Relaxed structures: P21/c Ca3WO6(10-1) on Fd-3m ZnGa2O4(110)

1 cell of Ca3WO6(10-1) on 1 of ZnGa2O4(110), with [010] along [1-10]; the film is strained by +4.5% and +1.3% in the plane and −2.0% along its normal. The learned potential PET-MAD placed the film on the substrate, for up to three pairs of terminations. DFT then relaxed up to 6 Å on each side of the interface, with the rest of the substrate held and the rest of the film rigid, and the same atoms of each slab alone.

The interface (21 Ca, 28 Ga, 98 O, 7 W and 14 Zn atoms), relaxed in r2SCAN+rVV10:
168
Lattice="5.8848 0 0 0 8.3223 0 0 0 53.76" pbc="T T F"
O 2.953 4.869 7.119
O 2.944 1.288 7.5
Ga 2.947 3.179 7.543
Zn 2.944 6.181 8.513
O 1.428 7.407 8.823
O 4.459 7.407 8.824
Ga 1.605 0.915 8.902
Ga 4.281 0.913 8.904
O 1.551 2.928 8.869
O 4.336 2.924 8.874
Zn 0 3.943 9.126
O 0.002 0.962 10.008
Ga 0.002 7.223 10.081
O 2.943 1.165 10.273
Ga 2.942 3.124 10.355
O 2.942 5.07 10.384
O 0.001 5.299 10.397
Zn 0 2.032 11.719
Ga 1.485 5.237 11.737
Ga 4.399 5.237 11.736
O 1.31 7.183 11.721
O 4.574 7.184 11.722
O 1.576 3.222 11.755
O 4.307 3.221 11.756
Zn 2.942 8.228 11.795
O 2.942 5.106 13.066
O 0 5.296 13.066
Ga 2.942 3.121 13.2
Ga 0 7.282 13.2
O 0 0.945 13.334
O 2.942 1.135 13.334
Ga 1.471 1.04 14.671
Ga 4.414 1.04 14.671
O 1.605 3.026 14.671
O 4.279 3.026 14.671
Zn 0 4.161 14.671
Zn 2.942 6.242 14.671
O 1.337 7.377 14.671
O 4.548 7.377 14.671
O 0 0.945 16.008
O 2.942 1.135 16.008
Ga 2.942 3.121 16.142
Ga 0 7.282 16.142
O 2.942 5.106 16.277
O 0 5.296 16.277
Zn 2.942 0 17.614
Zn 0 2.081 17.614
O 1.605 3.216 17.614
O 4.279 3.216 17.614
Ga 1.471 5.202 17.614
Ga 4.414 5.202 17.614
O 1.337 7.187 17.614
O 4.548 7.187 17.614
O 2.942 5.106 18.951
O 0 5.296 18.951
Ga 2.942 3.121 19.085
Ga 0 7.282 19.085
O 0 0.945 19.219
O 2.942 1.135 19.219
Ga 1.471 1.04 20.556
Ga 4.414 1.04 20.556
O 1.605 3.026 20.556
O 4.279 3.026 20.556
Zn 0 4.161 20.556
Zn 2.942 6.242 20.556
O 1.337 7.377 20.556
O 4.548 7.377 20.556
O 0 0.945 21.893
O 2.942 1.135 21.893
Ga 2.942 3.121 22.027
Ga 0 7.282 22.027
O 2.942 5.106 22.162
O 0 5.296 22.162
Zn 0.002 2.065 23.504
O 1.59 3.219 23.453
O 4.29 3.218 23.487
Ga 1.462 5.209 23.49
Ga 4.41 5.21 23.492
O 1.323 7.184 23.516
O 4.549 7.181 23.496
Zn 2.94 8.314 23.502
O 2.932 5.076 24.81
Ga 2.93 3.08 24.881
O 5.872 5.297 24.857
Ga 5.852 7.269 25.025
O 5.871 0.946 25.125
O 2.951 1.157 25.081
O 1.54 3.031 26.284
Zn 2.859 6.303 26.327
Ga 1.446 0.978 26.447
O 4.453 7.395 26.396
Ga 4.459 1.043 26.473
O 4.308 3.087 26.485
Zn 0.015 4.258 26.503
O 1.277 7.371 26.479
Ga 2.8 3.198 27.636
O 2.985 1.192 27.672
O 0.054 1.087 27.907
O 2.939 5.119 27.958
Ca 5.548 7.133 28.321
O 0.285 4.955 28.378
O 1.91 3.094 29.263
Ca 5.47 2.876 29.504
Ca 2.041 0.845 29.598
W 1.884 5.122 29.61
O 1.652 6.936 29.845
O 3.415 4.776 30.545
O 3.89 1.558 30.634
O 0.777 4.588 31.013
O 0.608 1.511 31.266
O 5.116 7.519 31.673
Ca 2.296 3.054 32.062
W 4.844 1.002 32.162
Ca 4.839 5.185 32.231
Ca 1.473 7.288 32.417
O 4.544 2.857 32.827
O 3.18 0.477 33.053
O 2.919 5.681 33.337
O 5.883 0.667 33.753
O 0.311 5.84 33.992
O 1.592 3.406 34.283
Ca 4.502 7.379 34.779
Ca 1.917 1.065 34.896
W 1.916 5.227 34.896
Ca 5.216 3.076 35.009
O 2.241 7.049 35.504
O 3.521 4.612 35.799
O 3.839 1.459 36.031
O 0.894 4.814 36.46
O 0.578 1.663 36.694
O 5.184 7.546 36.988
Ca 2.273 3.2 37.484
W 4.858 1.047 37.598
Ca 4.857 5.206 37.6
Ca 1.556 7.217 37.713
O 4.535 2.867 38.208
O 3.252 0.438 38.5
O 2.938 5.605 38.737
O 5.883 0.632 39.16
O 0.311 5.804 39.399
O 1.592 3.37 39.69
Ca 4.502 7.343 40.186
Ca 1.917 1.03 40.303
W 1.916 5.191 40.303
Ca 5.216 3.04 40.416
O 2.241 7.014 40.911
O 3.521 4.577 41.206
O 3.839 1.423 41.438
O 0.833 4.741 41.824
O 0.593 1.625 42.071
O 5.17 7.509 42.414
Ca 2.223 3.157 42.869
W 4.864 1.053 43.02
Ca 4.866 5.223 43.025
Ca 1.581 7.479 43.098
O 4.518 2.872 43.593
O 2.687 5.396 43.845
O 3.276 0.496 43.918
O 0.105 0.595 44.476
O 1.39 3.36 45.189
O 5.864 5.558 45.29
W 1.877 5.25 45.464
Ca 2.021 1.183 45.824
Ca 4.879 3.207 45.848
O 2.078 7.084 45.823
Ca 4.51 7.659 45.78
O 4.069 1.308 46.593
O 3.117 4.747 46.647

The strained slab of P21/c Ca3WO6(10-1) alone (21 Ca, 42 O and 7 W atoms), relaxed in r2SCAN+rVV10:
70
Lattice="5.8848 0 0 0 8.3223 0 0 0 32" pbc="T T F"
O 0.711 5.683 6.947
O 5.65 0.774 7.009
Ca 4.832 7.2 7.733
Ca 1.797 0.905 7.781
Ca 5.19 2.744 7.805
O 1.743 3.332 7.753
W 1.945 5.156 8.126
O 3.844 4.853 8.304
O 2.43 7.046 8.432
O 3.715 1.497 9.117
O 0.545 1.618 9.671
O 1.13 5.002 9.742
O 5.205 7.546 9.988
Ca 2.249 2.937 10.501
W 4.847 1.036 10.571
Ca 4.848 5.189 10.574
Ca 1.607 7.246 10.728
O 4.54 2.901 11.184
O 3.237 0.463 11.522
O 2.996 5.673 11.768
O 5.876 0.663 12.151
O 0.304 5.836 12.389
O 1.585 3.402 12.68
Ca 4.496 7.375 13.177
Ca 1.91 1.061 13.293
W 1.909 5.223 13.293
Ca 5.209 3.072 13.406
O 2.234 7.045 13.902
O 3.515 4.608 14.197
O 3.832 1.455 14.428
O 0.887 4.81 14.857
O 0.572 1.659 15.092
O 5.178 7.542 15.385
Ca 2.266 3.196 15.881
W 4.852 1.043 15.995
Ca 4.851 5.202 15.998
Ca 1.55 7.213 16.11
O 4.528 2.863 16.605
O 3.246 0.434 16.897
O 2.932 5.601 17.135
O 5.876 0.628 17.558
O 0.304 5.8 17.797
O 1.585 3.366 18.087
Ca 4.496 7.339 18.584
Ca 1.91 1.026 18.701
W 1.909 5.187 18.7
Ca 5.209 3.036 18.813
O 2.234 7.01 19.309
O 3.515 4.573 19.604
O 3.832 1.419 19.836
O 0.826 4.737 20.221
O 0.586 1.62 20.469
O 5.164 7.505 20.811
Ca 2.216 3.153 21.266
W 4.857 1.049 21.418
Ca 4.86 5.219 21.422
Ca 1.574 7.475 21.495
O 4.511 2.868 21.991
O 2.681 5.392 22.242
O 3.27 0.492 22.315
O 0.099 0.591 22.874
O 1.383 3.356 23.587
O 5.857 5.554 23.688
W 1.87 5.246 23.861
Ca 2.015 1.179 24.221
Ca 4.872 3.203 24.246
O 2.071 7.08 24.22
Ca 4.503 7.655 24.177
O 4.063 1.304 24.991
O 3.111 4.743 25.044

The interface (21 Ca, 28 Ga, 98 O, 7 W and 14 Zn atoms), relaxed in r2SCAN+rVV10:
168
Lattice="5.8848 0 0 0 8.3223 0 0 0 53.76" pbc="T T F"
O 2.953 4.869 6.752
O 2.944 1.288 7.133
Ga 2.947 3.179 7.176
Zn 2.944 6.181 8.146
Ga 1.605 0.915 8.535
Ga 4.281 0.913 8.537
O 1.551 2.928 8.502
O 4.336 2.924 8.508
O 1.428 7.407 8.457
O 4.459 7.407 8.457
Zn 0 3.943 8.76
O 0.002 0.962 9.641
Ga 0.002 7.223 9.714
O 2.943 1.165 9.906
Ga 2.942 3.124 9.988
O 2.942 5.07 10.018
O 0.001 5.299 10.03
Zn 0 2.032 11.352
O 1.576 3.222 11.389
O 4.307 3.221 11.389
Ga 1.485 5.237 11.37
Ga 4.399 5.237 11.369
O 1.31 7.183 11.354
O 4.574 7.184 11.355
Zn 2.942 8.228 11.428
O 2.942 5.106 12.699
O 0 5.296 12.699
Ga 2.942 3.121 12.833
Ga 0 7.282 12.833
O 0 0.945 12.967
O 2.942 1.135 12.967
Ga 1.471 1.04 14.304
Ga 4.414 1.04 14.304
O 1.605 3.026 14.304
O 4.279 3.026 14.304
Zn 0 4.161 14.304
Zn 2.942 6.242 14.304
O 1.337 7.377 14.304
O 4.548 7.377 14.304
O 0 0.945 15.641
O 2.942 1.135 15.641
Ga 2.942 3.121 15.776
Ga 0 7.282 15.776
O 2.942 5.106 15.91
O 0 5.296 15.91
Zn 2.942 0 17.247
Zn 0 2.081 17.247
O 1.605 3.216 17.247
O 4.279 3.216 17.247
Ga 1.471 5.202 17.247
Ga 4.414 5.202 17.247
O 1.337 7.187 17.247
O 4.548 7.187 17.247
O 2.942 5.106 18.584
O 0 5.296 18.584
Ga 2.942 3.121 18.718
Ga 0 7.282 18.718
O 0 0.945 18.852
O 2.942 1.135 18.852
Ga 1.471 1.04 20.189
Ga 4.414 1.04 20.189
O 1.605 3.026 20.189
O 4.279 3.026 20.189
Zn 0 4.161 20.189
Zn 2.942 6.242 20.189
O 1.337 7.377 20.189
O 4.548 7.377 20.189
O 0 0.945 21.526
O 2.942 1.135 21.526
Ga 2.942 3.121 21.66
Ga 0 7.282 21.66
O 2.942 5.106 21.795
O 0 5.296 21.795
Zn 2.935 8.221 23.044
Zn 0.003 2.051 23.148
O 1.589 3.218 23.08
O 4.307 3.219 23.084
Ga 1.468 5.217 23.137
Ga 4.42 5.214 23.127
O 1.302 7.171 23.149
O 4.575 7.173 23.175
O 2.953 5.098 24.431
Ga 2.965 3.102 24.476
O 5.877 5.268 24.533
O 2.957 1.109 24.578
O 5.836 0.976 24.834
Ga 5.848 7.222 24.775
Ga 1.554 0.974 25.897
O 1.639 2.968 25.875
Ga 4.262 0.962 26
O 4.293 2.949 25.963
Zn 2.909 6.33 26.023
Zn 0.034 4.05 26.052
O 1.334 7.449 26.06
O 4.527 7.441 26.204
Ga 2.946 3.353 27.247
O 2.817 1.181 27.308
O 2.801 5.179 27.513
O 0.224 3.663 27.965
O 5.228 1.144 28.985
O 3.494 3.182 29.006
Ca 5.356 7.101 29.057
W 5.383 2.958 29.52
Ca 1.936 4.943 29.525
Ca 2.803 1.01 29.569
O 5.551 4.91 30.052
O 1.157 2.546 30.348
O 1.448 7.43 30.33
O 4.031 7.661 30.959
O 4.525 2.627 31.21
O 2.722 5.307 31.616
Ca 5.734 0.823 31.903
W 2.46 7.159 31.997
Ca 2.499 2.99 32.152
Ca 5.036 5.055 32.205
O 2.185 0.687 32.527
O 0.804 6.732 32.891
O 0.612 3.552 33.258
O 3.498 6.843 33.6
O 3.811 3.692 33.839
O 5.091 1.258 34.13
Ca 2.117 5.232 34.626
W 5.416 3.08 34.743
Ca 5.417 7.24 34.743
Ca 2.831 0.928 34.856
O 5.74 4.902 35.351
O 1.136 2.465 35.646
O 1.454 7.634 35.878
O 4.393 2.666 36.307
O 4.078 7.838 36.541
O 2.799 5.399 36.835
Ca 5.773 1.053 37.331
Ca 2.472 3.059 37.447
W 2.473 7.222 37.445
Ca 5.056 5.07 37.56
O 2.149 0.72 38.055
O 0.867 6.613 38.347
O 0.553 3.458 38.585
O 3.498 6.807 39.008
O 3.811 3.657 39.246
O 5.091 1.223 39.537
Ca 2.117 5.196 40.033
W 5.416 3.044 40.15
Ca 5.417 7.205 40.15
Ca 2.831 0.893 40.263
O 5.74 4.866 40.758
O 1.136 2.429 41.053
O 1.454 7.598 41.285
O 4.373 2.63 41.676
O 4.068 7.815 42.037
O 2.778 5.409 42.327
Ca 2.441 3.091 42.72
Ca 5.752 1.206 42.879
W 2.443 7.268 42.877
Ca 5.062 4.938 42.998
O 2.148 0.757 43.448
O 0.778 6.659 43.727
O 0.553 3.372 43.901
O 3.75 3.514 44.537
O 3.284 6.843 44.595
O 5.168 1.185 45.092
Ca 2.022 4.929 45.135
Ca 5.293 7.239 45.375
Ca 2.876 1.577 45.526
W 5.447 3.144 45.735
O 5.648 5.024 45.882
O 1.218 2.828 46.41
O 4.309 2.738 47.028

The strained slab of P21/c Ca3WO6(10-1) alone (21 Ca, 42 O and 7 W atoms), relaxed in r2SCAN+rVV10:
70
Lattice="5.8848 0 0 0 8.3223 0 0 0 33.6" pbc="T T F"
O 0.624 3.404 7.218
O 3.722 3.291 7.842
O 5.2 1.103 8.376
W 5.38 2.98 8.515
Ca 2.063 4.547 8.713
Ca 5.528 7.192 8.857
Ca 2.928 1.189 9.11
O 5.662 4.936 9.165
O 1.205 2.616 9.707
O 1.641 7.611 9.658
O 4.394 2.751 10.351
O 4.158 7.784 10.504
O 2.791 5.366 10.793
Ca 5.771 1.175 11.239
Ca 5.071 4.917 11.371
W 2.497 7.175 11.37
Ca 2.502 3.03 11.526
O 2.168 0.712 11.923
O 0.875 6.629 12.217
O 0.571 3.493 12.566
O 3.497 6.844 12.955
O 3.809 3.694 13.193
O 5.09 1.26 13.484
Ca 2.116 5.233 13.981
W 5.414 3.081 14.097
Ca 5.415 7.241 14.097
Ca 2.829 0.93 14.21
O 5.739 4.903 14.706
O 1.135 2.466 15.001
O 1.452 7.635 15.232
O 4.392 2.667 15.661
O 4.077 7.84 15.896
O 2.798 5.4 16.189
Ca 5.771 1.054 16.685
Ca 2.471 3.06 16.802
W 2.472 7.223 16.799
Ca 5.054 5.071 16.914
O 2.148 0.721 17.409
O 0.866 6.614 17.701
O 0.552 3.459 17.939
O 3.497 6.808 18.362
O 3.809 3.658 18.6
O 5.09 1.224 18.891
Ca 2.116 5.197 19.388
W 5.414 3.045 19.504
Ca 5.415 7.206 19.504
Ca 2.829 0.894 19.617
O 5.739 4.867 20.113
O 1.135 2.43 20.408
O 1.452 7.599 20.64
O 4.372 2.631 21.03
O 4.066 7.816 21.392
O 2.777 5.41 21.681
Ca 2.44 3.092 22.074
Ca 5.751 1.208 22.233
W 2.442 7.269 22.232
Ca 5.061 4.939 22.352
O 2.147 0.758 22.802
O 0.777 6.66 23.081
O 0.551 3.373 23.256
O 3.748 3.515 23.892
O 3.283 6.844 23.95
O 5.167 1.186 24.446
Ca 2.021 4.93 24.489
Ca 5.291 7.24 24.729
Ca 2.875 1.578 24.88
W 5.446 3.145 25.089
O 5.647 5.025 25.236
O 1.216 2.829 25.765
O 4.308 2.74 26.383
